Relaxed structures from a DFT study of an adlayer of Cp on Mo(110)

They can include metastable forms and reference structures, such as a clean host or a free molecule. Learned potentials proposed many of the starting structures, and made any amorphous part.

A slab (C5H5Mo64), relaxed in rev-vdW-DF2 with the first 32 atoms held:
74
Lattice="10.9074 0 0 -3.6358 10.2836 0 0 0 25" pbc="T T F"
Mo 0 0 6
Mo 2.727 0 6
Mo 5.454 0 6
Mo 8.181 0 6
Mo -0.909 2.571 6
Mo 1.818 2.571 6
Mo 4.545 2.571 6
Mo 7.272 2.571 6
Mo -1.818 5.142 6
Mo 0.909 5.142 6
Mo 3.636 5.142 6
Mo 6.363 5.142 6
Mo -2.727 7.713 6
Mo 0 7.713 6
Mo 2.727 7.713 6
Mo 5.454 7.713 6
Mo 0.909 1.285 8.226
Mo 3.636 1.285 8.226
Mo 6.363 1.285 8.226
Mo 9.089 1.285 8.226
Mo 0 3.856 8.226
Mo 2.727 3.856 8.226
Mo 5.454 3.856 8.226
Mo 8.181 3.856 8.226
Mo -0.909 6.427 8.226
Mo 1.818 6.427 8.226
Mo 4.545 6.427 8.226
Mo 7.272 6.427 8.226
Mo -1.818 8.998 8.226
Mo 0.909 8.998 8.226
Mo 3.636 8.998 8.226
Mo 6.363 8.998 8.226
Mo 1.801 2.547 10.432
Mo 9.087 5.143 10.444
Mo 5.462 7.725 10.45
Mo 1.82 10.282 10.444
Mo 8.175 0.009 10.469
Mo 4.541 2.564 10.457
Mo 7.254 2.585 10.473
Mo 9.991 2.575 10.468
Mo 0.903 5.135 10.457
Mo 3.627 5.129 10.453
Mo 6.35 5.152 10.476
Mo -2.717 7.71 10.469
Mo 0.019 7.7 10.473
Mo 2.74 7.704 10.475
Mo -0.902 10.278 10.468
Mo 7.27 10.281 10.466
Mo 0.912 1.29 12.589
Mo 3.662 1.256 12.582
Mo 6.346 1.305 12.607
Mo 9.105 1.281 12.611
Mo -0.037 3.871 12.582
Mo 2.734 3.865 12.599
Mo 8.183 3.867 12.597
Mo -0.886 6.418 12.607
Mo 7.332 6.442 12.576
Mo -1.827 9.011 12.611
Mo 0.919 9.003 12.597
Mo 6.379 9.022 12.593
Mo 3.629 9.06 12.576
Mo 5.423 3.853 12.706
Mo 1.823 6.396 12.705
Mo 4.577 6.474 12.694
C 3.845 4.129 14.641
C 2.613 4.992 14.642
C 4.999 5.054 14.749
C 3.087 6.392 14.749
C 4.518 6.403 14.935
H 3.837 3.213 15.238
H 1.754 4.671 15.237
H 5.967 4.748 15.158
H 2.466 7.198 15.155
H 5.079 7.204 15.413

A slab (C5H5Mo64), relaxed in rev-vdW-DF2 with the first 32 atoms held:
74
Lattice="10.9074 0 0 -3.6358 10.2836 0 0 0 25" pbc="T T F"
Mo 0 0 6
Mo 2.727 0 6
Mo 5.454 0 6
Mo 8.181 0 6
Mo -0.909 2.571 6
Mo 1.818 2.571 6
Mo 4.545 2.571 6
Mo 7.272 2.571 6
Mo -1.818 5.142 6
Mo 0.909 5.142 6
Mo 3.636 5.142 6
Mo 6.363 5.142 6
Mo -2.727 7.713 6
Mo 0 7.713 6
Mo 2.727 7.713 6
Mo 5.454 7.713 6
Mo 0.909 1.285 8.226
Mo 3.636 1.285 8.226
Mo 6.363 1.285 8.226
Mo 9.089 1.285 8.226
Mo 0 3.856 8.226
Mo 2.727 3.856 8.226
Mo 5.454 3.856 8.226
Mo 8.181 3.856 8.226
Mo -0.909 6.427 8.226
Mo 1.818 6.427 8.226
Mo 4.545 6.427 8.226
Mo 7.272 6.427 8.226
Mo -1.818 8.998 8.226
Mo 0.909 8.998 8.226
Mo 3.636 8.998 8.226
Mo 6.363 8.998 8.226
Mo 1.798 2.544 10.424
Mo 5.473 7.74 10.424
Mo 0.001 -0.001 10.463
Mo 5.454 0 10.454
Mo 8.174 0.009 10.464
Mo 4.537 2.564 10.46
Mo 7.247 2.588 10.482
Mo 9.988 2.574 10.464
Mo -1.818 5.141 10.453
Mo 0.913 5.141 10.465
Mo 3.644 5.136 10.466
Mo 6.366 5.152 10.46
Mo -2.713 7.706 10.476
Mo 0.023 7.696 10.486
Mo 2.729 7.709 10.465
Mo -0.898 10.273 10.476
Mo 0.904 1.276 12.579
Mo 3.661 1.253 12.6
Mo 6.353 1.288 12.609
Mo 9.1 1.278 12.603
Mo 2.699 3.837 12.567
Mo -0.041 3.862 12.587
Mo 8.175 3.864 12.609
Mo -0.873 6.405 12.609
Mo 7.311 6.414 12.599
Mo 4.554 6.458 12.567
Mo -1.83 9.007 12.613
Mo 0.942 8.972 12.609
Mo 3.617 9.034 12.587
Mo 6.369 9.005 12.579
Mo 5.448 3.862 12.797
Mo 1.88 6.383 12.759
C 2.698 4.892 14.648
C 3.563 6.105 14.647
C 3.613 3.716 14.722
C 4.974 5.621 14.718
C 4.984 4.176 14.927
H 3.272 2.782 15.176
H 1.783 4.87 15.247
H 5.747 6.246 15.173
H 3.289 6.976 15.249
H 5.686 3.674 15.595

A slab (C5H5Mo64), relaxed in rev-vdW-DF2 with the first 32 atoms held:
74
Lattice="10.9074 0 0 -3.6358 10.2836 0 0 0 25" pbc="T T F"
Mo 0 0 6
Mo 2.727 0 6
Mo 5.454 0 6
Mo 8.181 0 6
Mo -0.909 2.571 6
Mo 1.818 2.571 6
Mo 4.545 2.571 6
Mo 7.272 2.571 6
Mo -1.818 5.142 6
Mo 0.909 5.142 6
Mo 3.636 5.142 6
Mo 6.363 5.142 6
Mo -2.727 7.713 6
Mo 0 7.713 6
Mo 2.727 7.713 6
Mo 5.454 7.713 6
Mo 0.909 1.285 8.226
Mo 3.636 1.285 8.226
Mo 6.363 1.285 8.226
Mo 9.089 1.285 8.226
Mo 0 3.856 8.226
Mo 2.727 3.856 8.226
Mo 5.454 3.856 8.226
Mo 8.181 3.856 8.226
Mo -0.909 6.427 8.226
Mo 1.818 6.427 8.226
Mo 4.545 6.427 8.226
Mo 7.272 6.427 8.226
Mo -1.818 8.998 8.226
Mo 0.909 8.998 8.226
Mo 3.636 8.998 8.226
Mo 6.363 8.998 8.226
Mo 10.906 0.002 10.444
Mo 7.263 2.559 10.45
Mo 3.638 5.141 10.444
Mo 0.017 7.737 10.432
Mo 2.72 0.006 10.468
Mo 5.456 0.003 10.466
Mo 1.799 2.583 10.473
Mo 4.535 2.574 10.47
Mo 9.985 2.58 10.476
Mo 0.914 5.148 10.457
Mo 6.375 5.132 10.476
Mo -1.809 5.155 10.454
Mo -2.723 7.72 10.457
Mo 2.734 7.708 10.468
Mo 5.472 7.699 10.473
Mo 4.551 10.275 10.469
Mo 9.096 1.224 12.576
Mo 0.899 1.281 12.597
Mo 3.645 1.274 12.611
Mo 6.346 1.262 12.593
Mo 5.393 3.843 12.576
Mo 2.703 3.866 12.607
Mo -0.915 6.418 12.6
Mo 1.854 6.414 12.582
Mo 4.543 6.417 12.597
Mo -1.843 9.028 12.582
Mo 0.906 8.995 12.59
Mo 3.621 9.003 12.611
Mo 6.379 8.979 12.607
Mo 8.147 3.81 12.694
Mo -0.006 3.888 12.706
Mo 7.303 6.433 12.705
C -0.793 5.287 14.642
C -2.02 6.158 14.641
C -1.277 3.889 14.749
C 7.728 5.241 14.749
C 8.199 3.889 14.936
H -0.662 3.081 15.157
H 0.067 5.604 15.239
H 6.762 5.555 15.159
H -2.007 7.074 15.238
H 7.633 3.093 15.415

A slab (C5H5Mo64), relaxed in rev-vdW-DF2 with the first 32 atoms held:
74
Lattice="10.9074 0 0 -3.6358 10.2836 0 0 0 25" pbc="T T F"
Mo 0 0 6
Mo 2.727 0 6
Mo 5.454 0 6
Mo 8.181 0 6
Mo -0.909 2.571 6
Mo 1.818 2.571 6
Mo 4.545 2.571 6
Mo 7.272 2.571 6
Mo -1.818 5.142 6
Mo 0.909 5.142 6
Mo 3.636 5.142 6
Mo 6.363 5.142 6
Mo -2.727 7.713 6
Mo 0 7.713 6
Mo 2.727 7.713 6
Mo 5.454 7.713 6
Mo 0.909 1.285 8.226
Mo 3.636 1.285 8.226
Mo 6.363 1.285 8.226
Mo 9.089 1.285 8.226
Mo 0 3.856 8.226
Mo 2.727 3.856 8.226
Mo 5.454 3.856 8.226
Mo 8.181 3.856 8.226
Mo -0.909 6.427 8.226
Mo 1.818 6.427 8.226
Mo 4.545 6.427 8.226
Mo 7.272 6.427 8.226
Mo -1.818 8.998 8.226
Mo 0.909 8.998 8.226
Mo 3.636 8.998 8.226
Mo 6.363 8.998 8.226
Mo 8.195 0.014 10.44
Mo 0.891 5.129 10.447
Mo 3.619 5.129 10.445
Mo -0.907 2.573 10.468
Mo 1.82 2.562 10.473
Mo 4.549 2.565 10.45
Mo 7.267 2.576 10.456
Mo 9.086 5.146 10.46
Mo 6.343 5.153 10.477
Mo -2.726 7.713 10.461
Mo 0.005 7.708 10.466
Mo 2.729 7.684 10.459
Mo 5.451 7.721 10.474
Mo -3.626 10.277 10.474
Mo -0.903 10.277 10.465
Mo 1.824 10.271 10.465
Mo 0.903 1.275 12.608
Mo 3.65 1.261 12.607
Mo 6.351 1.322 12.598
Mo 9.092 1.319 12.576
Mo 2.748 3.814 12.573
Mo 5.458 3.837 12.608
Mo 0.012 3.875 12.598
Mo 8.194 3.859 12.605
Mo -0.9 6.43 12.6
Mo 7.298 6.412 12.603
Mo 1.847 6.459 12.637
Mo -1.798 8.988 12.609
Mo 0.897 8.991 12.634
Mo 6.384 8.972 12.627
Mo 3.671 9.062 12.631
Mo 4.542 6.371 12.753
C 2.362 8.044 14.55
C 2.991 6.662 14.645
C 4.696 8.297 14.742
C 3.442 9.017 14.798
C 4.442 6.853 14.865
H 1.389 8.234 15.035
H 5.635 8.741 15.106
H 2.49 5.859 15.196
H 3.294 9.959 15.324
H 5.016 6.224 15.548

A slab (C5H5Mo64), relaxed in rev-vdW-DF2 with the first 32 atoms held:
74
Lattice="10.9074 0 0 -3.6358 10.2836 0 0 0 25" pbc="T T F"
Mo 0 0 6
Mo 2.727 0 6
Mo 5.454 0 6
Mo 8.181 0 6
Mo -0.909 2.571 6
Mo 1.818 2.571 6
Mo 4.545 2.571 6
Mo 7.272 2.571 6
Mo -1.818 5.142 6
Mo 0.909 5.142 6
Mo 3.636 5.142 6
Mo 6.363 5.142 6
Mo -2.727 7.713 6
Mo 0 7.713 6
Mo 2.727 7.713 6
Mo 5.454 7.713 6
Mo 0.909 1.285 8.226
Mo 3.636 1.285 8.226
Mo 6.363 1.285 8.226
Mo 9.089 1.285 8.226
Mo 0 3.856 8.226
Mo 2.727 3.856 8.226
Mo 5.454 3.856 8.226
Mo 8.181 3.856 8.226
Mo -0.909 6.427 8.226
Mo 1.818 6.427 8.226
Mo 4.545 6.427 8.226
Mo 7.272 6.427 8.226
Mo -1.818 8.998 8.226
Mo 0.909 8.998 8.226
Mo 3.636 8.998 8.226
Mo 6.363 8.998 8.226
Mo 7.255 2.547 10.431
Mo 3.634 5.143 10.444
Mo -3.634 10.282 10.444
Mo 2.721 0.008 10.47
Mo 1.8 2.585 10.473
Mo 4.537 2.575 10.468
Mo 9.995 2.563 10.457
Mo 6.357 5.135 10.457
Mo 9.081 5.13 10.454
Mo 0.896 5.151 10.475
Mo -2.714 7.704 10.475
Mo 0.009 7.725 10.45
Mo 2.737 7.71 10.47
Mo 5.473 7.7 10.473
Mo 1.816 10.281 10.466
Mo 4.551 10.278 10.468
Mo 0.893 1.304 12.607
Mo 3.65 1.281 12.611
Mo 6.366 1.29 12.59
Mo 9.115 1.254 12.582
Mo 2.728 3.867 12.597
Mo 5.416 3.87 12.583
Mo 8.186 3.865 12.596
Mo 1.877 6.441 12.576
Mo 4.569 6.418 12.607
Mo 0.926 9.023 12.593
Mo 3.627 9.01 12.611
Mo 6.373 9.003 12.598
Mo -1.825 9.058 12.576
Mo -0.032 3.851 12.705
Mo 7.276 6.396 12.706
Mo -0.875 6.475 12.694
C 9.293 4.123 14.638
C 8.064 4.991 14.638
C -0.456 5.043 14.747
C 8.544 6.39 14.748
C -0.931 6.393 14.935
H 9.282 3.206 15.233
H 0.509 4.731 15.158
H 7.205 4.673 15.235
H 7.928 7.195 15.16
H -0.368 7.19 15.418

A slab (C10H10Mo64), relaxed in rev-vdW-DF2 with the first 32 atoms held:
84
Lattice="10.9074 0 0 -3.6358 10.2836 0 0 0 25" pbc="T T F"
Mo 0 0 6
Mo 2.727 0 6
Mo 5.454 0 6
Mo 8.181 0 6
Mo -0.909 2.571 6
Mo 1.818 2.571 6
Mo 4.545 2.571 6
Mo 7.272 2.571 6
Mo -1.818 5.142 6
Mo 0.909 5.142 6
Mo 3.636 5.142 6
Mo 6.363 5.142 6
Mo -2.727 7.713 6
Mo 0 7.713 6
Mo 2.727 7.713 6
Mo 5.454 7.713 6
Mo 0.909 1.285 8.226
Mo 3.636 1.285 8.226
Mo 6.363 1.285 8.226
Mo 9.089 1.285 8.226
Mo 0 3.856 8.226
Mo 2.727 3.856 8.226
Mo 5.454 3.856 8.226
Mo 8.181 3.856 8.226
Mo -0.909 6.427 8.226
Mo 1.818 6.427 8.226
Mo 4.545 6.427 8.226
Mo 7.272 6.427 8.226
Mo -1.818 8.998 8.226
Mo 0.909 8.998 8.226
Mo 3.636 8.998 8.226
Mo 6.363 8.998 8.226
Mo 1.811 2.561 10.423
Mo 9.087 5.138 10.43
Mo 5.447 7.703 10.423
Mo 1.815 10.28 10.43
Mo 2.719 0.008 10.481
Mo -0.899 2.567 10.481
Mo 4.547 2.561 10.463
Mo 7.272 2.572 10.479
Mo 0.899 5.141 10.463
Mo 3.622 5.123 10.451
Mo 6.355 5.15 10.481
Mo 0.001 7.714 10.479
Mo 2.737 7.708 10.481
Mo 8.183 7.703 10.463
Mo 4.534 10.282 10.463
Mo 7.258 10.265 10.451
Mo 3.713 1.268 12.563
Mo 6.375 1.302 12.608
Mo -0.042 3.924 12.563
Mo 2.753 3.893 12.595
Mo 8.186 3.864 12.593
Mo -0.897 6.444 12.608
Mo 7.349 6.41 12.563
Mo 0.914 9.006 12.593
Mo 6.389 9.034 12.595
Mo 3.594 9.066 12.563
Mo 0.946 1.338 12.693
Mo 9.108 1.251 12.721
Mo 5.415 3.863 12.722
Mo 1.836 6.392 12.721
Mo 4.582 6.48 12.693
Mo -1.856 9.005 12.722
C 3.854 4.142 14.645
C 2.621 5.01 14.645
C 7.489 9.283 14.645
C 6.256 10.151 14.645
C 10.371 1.27 14.742
C 5.012 5.067 14.742
C 3.1 6.412 14.742
C -2.26 10.208 14.742
C 0.902 1.282 14.919
C 4.537 6.425 14.919
H 9.755 2.07 15.164
H 5.973 4.758 15.166
H 2.483 7.212 15.164
H -1.299 9.899 15.166
H 3.849 3.236 15.258
H 1.769 4.698 15.258
H 7.484 8.377 15.258
H 5.404 9.84 15.258
H 1.452 2.067 15.435
H 5.088 7.209 15.436

A slab (C10H10Mo64), relaxed in rev-vdW-DF2 with the first 32 atoms held:
84
Lattice="10.9074 0 0 -3.6358 10.2836 0 0 0 25" pbc="T T F"
Mo 0 0 6
Mo 2.727 0 6
Mo 5.454 0 6
Mo 8.181 0 6
Mo -0.909 2.571 6
Mo 1.818 2.571 6
Mo 4.545 2.571 6
Mo 7.272 2.571 6
Mo -1.818 5.142 6
Mo 0.909 5.142 6
Mo 3.636 5.142 6
Mo 6.363 5.142 6
Mo -2.727 7.713 6
Mo 0 7.713 6
Mo 2.727 7.713 6
Mo 5.454 7.713 6
Mo 0.909 1.285 8.226
Mo 3.636 1.285 8.226
Mo 6.363 1.285 8.226
Mo 9.089 1.285 8.226
Mo 0 3.856 8.226
Mo 2.727 3.856 8.226
Mo 5.454 3.856 8.226
Mo 8.181 3.856 8.226
Mo -0.909 6.427 8.226
Mo 1.818 6.427 8.226
Mo 4.545 6.427 8.226
Mo 7.272 6.427 8.226
Mo -1.818 8.998 8.226
Mo 0.909 8.998 8.226
Mo 3.636 8.998 8.226
Mo 6.363 8.998 8.226
Mo 5.46 0.006 10.442
Mo 8.196 0.013 10.433
Mo 5.438 7.699 10.433
Mo 8.175 7.707 10.442
Mo -0.894 2.571 10.481
Mo 1.833 2.576 10.454
Mo 4.554 2.567 10.451
Mo 7.284 2.564 10.481
Mo 0.893 5.136 10.454
Mo 3.621 5.142 10.48
Mo 6.35 5.149 10.481
Mo 9.08 5.145 10.452
Mo -0.007 7.717 10.484
Mo 2.728 7.728 10.454
Mo -0.902 10.28 10.484
Mo 7.27 10.268 10.454
Mo 3.711 1.282 12.577
Mo 6.365 1.299 12.589
Mo 2.754 3.819 12.57
Mo 8.192 3.849 12.613
Mo -0.027 3.893 12.57
Mo 5.442 3.864 12.613
Mo -0.984 6.431 12.577
Mo 7.27 6.413 12.59
Mo 3.596 8.968 12.587
Mo 6.404 9.026 12.587
Mo 0.949 1.344 12.696
Mo 9.096 1.255 12.699
Mo 1.776 6.369 12.696
Mo 4.537 6.456 12.699
Mo -1.855 8.99 12.704
Mo 0.947 9.008 12.704
C 3.741 7.795 14.618
C 2.526 8.694 14.635
C 7.483 9.302 14.634
C 6.26 10.192 14.619
C 10.395 1.3 14.738
C 3.232 6.407 14.736
C 1.352 7.793 14.746
C -2.257 10.213 14.743
C 0.917 1.286 14.933
C 1.802 6.433 14.933
H 9.784 2.11 15.147
H 3.835 5.592 15.147
H 0.394 8.114 15.168
H 4.599 8.085 15.232
H -1.297 9.901 15.165
H 5.405 9.894 15.233
H 7.455 8.399 15.252
H 2.561 9.599 15.25
H 1.489 2.074 15.42
H 1.223 5.65 15.42

A slab (C10H10Mo64), relaxed in rev-vdW-DF2 with the first 32 atoms held:
84
Lattice="10.9074 0 0 -3.6358 10.2836 0 0 0 25" pbc="T T F"
Mo 0 0 6
Mo 2.727 0 6
Mo 5.454 0 6
Mo 8.181 0 6
Mo -0.909 2.571 6
Mo 1.818 2.571 6
Mo 4.545 2.571 6
Mo 7.272 2.571 6
Mo -1.818 5.142 6
Mo 0.909 5.142 6
Mo 3.636 5.142 6
Mo 6.363 5.142 6
Mo -2.727 7.713 6
Mo 0 7.713 6
Mo 2.727 7.713 6
Mo 5.454 7.713 6
Mo 0.909 1.285 8.226
Mo 3.636 1.285 8.226
Mo 6.363 1.285 8.226
Mo 9.089 1.285 8.226
Mo 0 3.856 8.226
Mo 2.727 3.856 8.226
Mo 5.454 3.856 8.226
Mo 8.181 3.856 8.226
Mo -0.909 6.427 8.226
Mo 1.818 6.427 8.226
Mo 4.545 6.427 8.226
Mo 7.272 6.427 8.226
Mo -1.818 8.998 8.226
Mo 0.909 8.998 8.226
Mo 3.636 8.998 8.226
Mo 6.363 8.998 8.226
Mo 1.811 2.561 10.423
Mo 9.087 5.138 10.43
Mo 5.447 7.703 10.423
Mo 1.815 10.28 10.43
Mo 2.719 0.008 10.481
Mo -0.899 2.567 10.481
Mo 4.547 2.56 10.463
Mo 7.272 2.572 10.479
Mo 0.898 5.14 10.463
Mo 3.622 5.122 10.451
Mo 6.355 5.15 10.481
Mo 0.001 7.714 10.479
Mo 2.736 7.708 10.481
Mo 8.183 7.702 10.462
Mo 4.534 10.282 10.462
Mo 7.258 10.265 10.451
Mo 3.713 1.268 12.563
Mo 6.374 1.301 12.607
Mo -0.043 3.924 12.563
Mo 2.753 3.892 12.595
Mo 8.185 3.863 12.593
Mo -0.898 6.445 12.608
Mo 7.349 6.409 12.563
Mo 0.915 9.005 12.593
Mo 6.389 9.034 12.594
Mo 3.593 9.065 12.563
Mo 0.945 1.338 12.693
Mo 9.108 1.25 12.722
Mo 5.414 3.862 12.723
Mo 1.836 6.392 12.721
Mo 4.581 6.48 12.692
Mo -1.856 9.005 12.721
C 3.854 4.142 14.644
C 2.621 5.011 14.644
C 7.488 9.281 14.645
C 6.255 10.15 14.645
C 10.372 1.268 14.742
C 5.013 5.067 14.739
C 3.101 6.413 14.739
C -2.261 10.205 14.741
C 0.902 1.28 14.919
C 4.54 6.425 14.916
H 9.756 2.069 15.166
H 5.974 4.76 15.164
H 2.487 7.214 15.164
H -1.3 9.895 15.165
H 3.848 3.237 15.259
H 1.77 4.702 15.258
H 7.482 8.374 15.256
H 5.403 9.839 15.257
H 1.455 2.063 15.436
H 5.09 7.208 15.436

A slab (C10H10Mo64), relaxed in rev-vdW-DF2 with the first 32 atoms held:
84
Lattice="10.9074 0 0 -3.6358 10.2836 0 0 0 25" pbc="T T F"
Mo 0 0 6
Mo 2.727 0 6
Mo 5.454 0 6
Mo 8.181 0 6
Mo -0.909 2.571 6
Mo 1.818 2.571 6
Mo 4.545 2.571 6
Mo 7.272 2.571 6
Mo -1.818 5.142 6
Mo 0.909 5.142 6
Mo 3.636 5.142 6
Mo 6.363 5.142 6
Mo -2.727 7.713 6
Mo 0 7.713 6
Mo 2.727 7.713 6
Mo 5.454 7.713 6
Mo 0.909 1.285 8.226
Mo 3.636 1.285 8.226
Mo 6.363 1.285 8.226
Mo 9.089 1.285 8.226
Mo 0 3.856 8.226
Mo 2.727 3.856 8.226
Mo 5.454 3.856 8.226
Mo 8.181 3.856 8.226
Mo -0.909 6.427 8.226
Mo 1.818 6.427 8.226
Mo 4.545 6.427 8.226
Mo 7.272 6.427 8.226
Mo -1.818 8.998 8.226
Mo 0.909 8.998 8.226
Mo 3.636 8.998 8.226
Mo 6.363 8.998 8.226
Mo 6.389 5.153 10.443
Mo 5.437 7.695 10.424
Mo 1.794 10.275 10.428
Mo 7.255 10.27 10.447
Mo 2.694 0.002 10.465
Mo 8.154 0.007 10.469
Mo 4.557 2.544 10.462
Mo -0.891 2.565 10.476
Mo 1.832 2.572 10.457
Mo 7.285 2.564 10.491
Mo -1.805 5.131 10.456
Mo 0.909 5.14 10.476
Mo 3.64 5.131 10.471
Mo -0.015 7.72 10.487
Mo 2.722 7.712 10.456
Mo 8.179 7.702 10.464
Mo 3.723 1.343 12.614
Mo 8.205 3.84 12.628
Mo 0.005 3.902 12.592
Mo 2.734 3.89 12.622
Mo 5.486 3.941 12.647
Mo -0.916 6.427 12.616
Mo 1.844 6.405 12.625
Mo 7.292 6.434 12.556
Mo 4.539 6.468 12.591
Mo 0.924 8.968 12.57
Mo 3.609 8.992 12.579
Mo 6.377 9.008 12.605
Mo 9.129 1.232 12.706
Mo 0.958 1.324 12.704
Mo -1.839 9.004 12.705
Mo 6.381 1.227 12.762
C 4.23 2.967 14.541
C 4.85 1.576 14.634
C 7.462 9.26 14.645
C 6.239 10.14 14.646
C 10.37 1.252 14.749
C 6.558 3.221 14.723
C -2.276 10.167 14.741
C 5.302 3.937 14.814
C 0.9 1.246 14.927
C 6.311 1.767 14.853
H 3.244 3.175 14.993
H 7.494 3.674 15.088
H 4.362 0.793 15.227
H 9.77 2.06 15.177
H 7.445 8.346 15.245
H -1.324 9.84 15.171
H 5.379 9.827 15.245
H 5.151 4.879 15.343
H 1.45 2.015 15.467
H 6.851 1.17 15.594

A slab (C15H15Mo64), relaxed in rev-vdW-DF2 with the first 32 atoms held:
94
Lattice="10.9074 0 0 -3.6358 10.2836 0 0 0 25" pbc="T T F"
Mo 0 0 6
Mo 2.727 0 6
Mo 5.454 0 6
Mo 8.181 0 6
Mo -0.909 2.571 6
Mo 1.818 2.571 6
Mo 4.545 2.571 6
Mo 7.272 2.571 6
Mo -1.818 5.142 6
Mo 0.909 5.142 6
Mo 3.636 5.142 6
Mo 6.363 5.142 6
Mo -2.727 7.713 6
Mo 0 7.713 6
Mo 2.727 7.713 6
Mo 5.454 7.713 6
Mo 0.909 1.285 8.226
Mo 3.636 1.285 8.226
Mo 6.363 1.285 8.226
Mo 9.089 1.285 8.226
Mo 0 3.856 8.226
Mo 2.727 3.856 8.226
Mo 5.454 3.856 8.226
Mo 8.181 3.856 8.226
Mo -0.909 6.427 8.226
Mo 1.818 6.427 8.226
Mo 4.545 6.427 8.226
Mo 7.272 6.427 8.226
Mo -1.818 8.998 8.226
Mo 0.909 8.998 8.226
Mo 3.636 8.998 8.226
Mo 6.363 8.998 8.226
Mo 5.44 0 10.434
Mo 8.172 0.025 10.447
Mo 5.434 7.709 10.426
Mo 8.173 7.704 10.447
Mo 7.264 10.266 10.448
Mo 4.555 2.547 10.452
Mo -0.881 2.574 10.479
Mo 1.839 2.561 10.457
Mo 7.285 2.581 10.478
Mo -1.812 5.139 10.46
Mo 0.909 5.123 10.466
Mo 3.631 5.133 10.484
Mo 6.366 5.164 10.461
Mo -0.014 7.706 10.482
Mo 2.731 7.727 10.452
Mo -0.914 10.274 10.482
Mo 3.74 1.33 12.633
Mo 2.764 3.826 12.592
Mo 8.208 3.829 12.629
Mo -0.008 3.867 12.578
Mo -0.984 6.413 12.579
Mo 7.261 6.453 12.568
Mo 3.594 8.951 12.608
Mo 6.396 9.024 12.59
Mo 9.134 1.224 12.699
Mo 0.965 1.325 12.71
Mo 6.41 1.268 12.701
Mo 5.481 3.937 12.678
Mo 1.773 6.355 12.688
Mo 4.539 6.495 12.694
Mo -1.84 9 12.703
Mo 0.94 8.956 12.667
C 4.923 1.517 14.641
C 4.327 2.914 14.601
C 6.667 3.118 14.636
C 3.681 7.746 14.614
C 2.452 8.639 14.618
C 7.453 9.273 14.637
C 6.24 10.176 14.631
C 10.392 1.278 14.745
C 3.161 6.354 14.72
C 1.282 7.734 14.726
C -2.273 10.168 14.738
C 6.401 1.671 14.806
C 5.43 3.865 14.823
C 0.921 1.255 14.928
C 1.733 6.378 14.924
H 7.625 3.553 14.982
H 3.362 3.114 15.09
H 0.317 8.05 15.133
H 4.433 0.74 15.242
H 9.799 2.092 15.174
H 3.748 5.547 15.152
H -1.33 9.838 15.188
H 5.382 9.881 15.245
H 4.506 8.037 15.275
H 7.419 8.367 15.25
H 2.481 9.519 15.265
H 1.154 5.592 15.403
H 6.956 1.087 15.548
H 1.479 2.011 15.479
H 5.378 4.755 15.45

A slab (C15H15Mo64), relaxed in rev-vdW-DF2 with the first 32 atoms held:
94
Lattice="10.9074 0 0 -3.6358 10.2836 0 0 0 25" pbc="T T F"
Mo 0 0 6
Mo 2.727 0 6
Mo 5.454 0 6
Mo 8.181 0 6
Mo -0.909 2.571 6
Mo 1.818 2.571 6
Mo 4.545 2.571 6
Mo 7.272 2.571 6
Mo -1.818 5.142 6
Mo 0.909 5.142 6
Mo 3.636 5.142 6
Mo 6.363 5.142 6
Mo -2.727 7.713 6
Mo 0 7.713 6
Mo 2.727 7.713 6
Mo 5.454 7.713 6
Mo 0.909 1.285 8.226
Mo 3.636 1.285 8.226
Mo 6.363 1.285 8.226
Mo 9.089 1.285 8.226
Mo 0 3.856 8.226
Mo 2.727 3.856 8.226
Mo 5.454 3.856 8.226
Mo 8.181 3.856 8.226
Mo -0.909 6.427 8.226
Mo 1.818 6.427 8.226
Mo 4.545 6.427 8.226
Mo 7.272 6.427 8.226
Mo -1.818 8.998 8.226
Mo 0.909 8.998 8.226
Mo 3.636 8.998 8.226
Mo 6.363 8.998 8.226
Mo 6.389 5.157 10.423
Mo 2.733 7.743 10.423
Mo 5.441 7.694 10.416
Mo 7.258 10.265 10.433
Mo 5.413 0.005 10.462
Mo 8.144 0.012 10.472
Mo 10.009 2.534 10.459
Mo 1.826 2.582 10.477
Mo 4.533 2.574 10.495
Mo 7.288 2.574 10.486
Mo -1.8 5.106 10.461
Mo 0.915 5.133 10.494
Mo 3.64 5.148 10.464
Mo -2.704 7.682 10.472
Mo -0.002 7.729 10.485
Mo -0.946 10.281 10.46
Mo 3.647 1.378 12.63
Mo 0.079 3.893 12.625
Mo 5.474 3.926 12.572
Mo 8.183 3.865 12.607
Mo 7.288 6.426 12.558
Mo 1.876 6.467 12.572
Mo 4.566 6.458 12.56
Mo 0.916 9.004 12.605
Mo 3.628 9.012 12.558
Mo 6.357 8.991 12.565
Mo 9.108 1.242 12.693
Mo 0.898 1.263 12.716
Mo -1.859 8.998 12.688
Mo 6.36 1.283 12.784
Mo -0.909 6.423 12.785
Mo 2.712 3.844 12.883
C 6.135 9.988 14.649
C 4.731 1.259 14.672
C 3.86 2.506 14.684
C 6.183 3.11 14.669
C 4.804 3.659 14.706
C 1.061 4.45 14.682
C -0.401 4.871 14.67
C 1.849 5.714 14.702
C 0.881 6.843 14.67
C 7.35 9.111 14.65
C 10.257 1.099 14.756
C -2.388 10.012 14.756
C 0.787 1.089 14.932
C 6.139 1.652 14.896
C -0.484 6.329 14.897
H 7.013 3.694 15.093
H 1.167 7.813 15.101
H 4.368 0.365 15.193
H 9.652 1.898 15.201
H -1.129 4.237 15.189
H 7.328 8.169 15.205
H -1.437 9.688 15.197
H 5.248 9.669 15.203
H 4.597 4.53 15.336
H 2.736 5.8 15.337
H 3.061 2.494 15.434
H 1.306 3.687 15.43
H 1.331 1.838 15.5
H 6.767 1.165 15.647
H -1.149 6.763 15.648
